Relaxed crystal structures

PrZr2F11 (Ibam), relaxed in r2SCAN:
{"group": "Ibam", "cell": {"a": 7.8, "b": 10.095, "c": 11.004}, "sites": [["Pr", "4a", 0, 0, 0.25], ["Zr", "8j", 0.133, 0.3193, 0], ["F", "4d", 0.5, 0, 0], ["F", "8j", 0.13, 0.7192, 0], ["F", "16k", 0.1029, 0.1859, 0.1368], ["F", "16k", 0.2349, 0.0764, 0.3715]]}

BiZr2F11 (Ibam), relaxed in r2SCAN:
{"group": "Ibam", "cell": {"a": 7.789, "b": 10.042, "c": 10.853}, "sites": [["Bi", "4a", 0, 0, 0.25], ["Zr", "8j", 0.1343, 0.3192, 0], ["F", "4d", 0.5, 0, 0], ["F", "8j", 0.1288, 0.7196, 0], ["F", "16k", 0.1039, 0.1851, 0.1389], ["F", "16k", 0.2341, 0.0751, 0.3696]]}

Li2PbZrF8 (I-4), relaxed in r2SCAN:
{"group": "I-4", "cell": {"a": 5.182, "c": 11.168}, "sites": [["Li", "2a", 0, 0, 0], ["Li", "2c", 0, 0.5, 0.25], ["Zr", "2b", 0, 0, 0.5], ["Pb", "2d", 0, 0.5, 0.75], ["F", "8g", 0.2877, 0.1854, 0.0609], ["F", "8g", 0.7175, 0.3735, 0.1567]]}

PbMgZrF8 (C2/c), relaxed in r2SCAN:
{"group": "C2/c", "cell": {"a": 6.546, "b": 9.95, "c": 8.056, "beta": 99.32}, "sites": [["Pb", "4a", 0, 0, 0], ["Zr", "4e", 0, 0.6754, 0.25], ["Mg", "4e", 0, 0.3267, 0.25], ["F", "8f", 0.1939, 0.1348, 0.2897], ["F", "8f", 0.1897, 0.8543, 0.2755], ["F", "8f", 0.3961, 0.0042, 0.1122], ["F", "8f", 0.009, 0.2631, 0.0012]]}

CdZrF6 (R-3), relaxed in r2SCAN:
{"group": "R-3", "cell": {"a": 5.698, "c": 14.772}, "sites": [["Zr", "3a", 0, 0, 0], ["Cd", "3b", 0, 0, 0.5], ["F", "18f", 0.2484, 0.3164, 0.0789]]}

ZnZrF6 (R-3), relaxed in BEEF-vdW:
{"group": "R-3", "cell": {"a": 5.546, "c": 14.251}, "sites": [["Zr", "3a", 0, 0, 0], ["Zn", "3b", 0, 0, 0.5], ["F", "18f", 0.253, 0.3304, 0.0826]]}

LiBiZrF8 (I-4), relaxed in PBE0:
{"group": "I-4", "cell": {"a": 5.327, "c": 10.406}, "sites": [["Li", "2c", 0, 0.5, 0.25], ["Zr", "2b", 0, 0, 0.5], ["Bi", "2d", 0, 0.5, 0.75], ["F", "8g", 0.3149, 0.194, 0.0692], ["F", "8g", 0.7064, 0.3612, 0.1703]]}

LiBiZrF8 (I-4), relaxed in BEEF-vdW:
{"group": "I-4", "cell": {"a": 5.377, "c": 10.652}, "sites": [["Li", "2c", 0, 0.5, 0.25], ["Zr", "2b", 0, 0, 0.5], ["Bi", "2d", 0, 0.5, 0.75], ["F", "8g", 0.3122, 0.1951, 0.068], ["F", "8g", 0.7086, 0.3594, 0.1705]]}

BiZr2F11 (Pba2), relaxed in BEEF-vdW:
{"group": "Pba2", "cell": {"a": 7.865, "b": 10.017, "c": 5.593}, "sites": [["Bi", "2a", 0, 0, 0.487], ["Zr", "4c", 0.1326, 0.3179, -0.0039], ["F", "2b", 0, 0.5, 1.0614], ["F", "4c", 0.3675, 0.2142, -0.0213], ["F", "4c", 0.1037, 0.2053, 0.3002], ["F", "4c", 0.0913, 0.1504, 0.7809], ["F", "4c", 0.2984, 0.4332, 0.207], ["F", "4c", 0.2231, 0.41, 0.7014]]}

LiBiZrF8 (I-4), relaxed in r2SCAN:
{"group": "I-4", "cell": {"a": 5.292, "c": 10.423}, "sites": [["Li", "2c", 0, 0.5, 0.25], ["Zr", "2b", 0, 0, 0.5], ["Bi", "2d", 0, 0.5, 0.75], ["F", "8g", 0.3108, 0.1914, 0.0687], ["F", "8g", 0.7078, 0.3622, 0.1703]]}
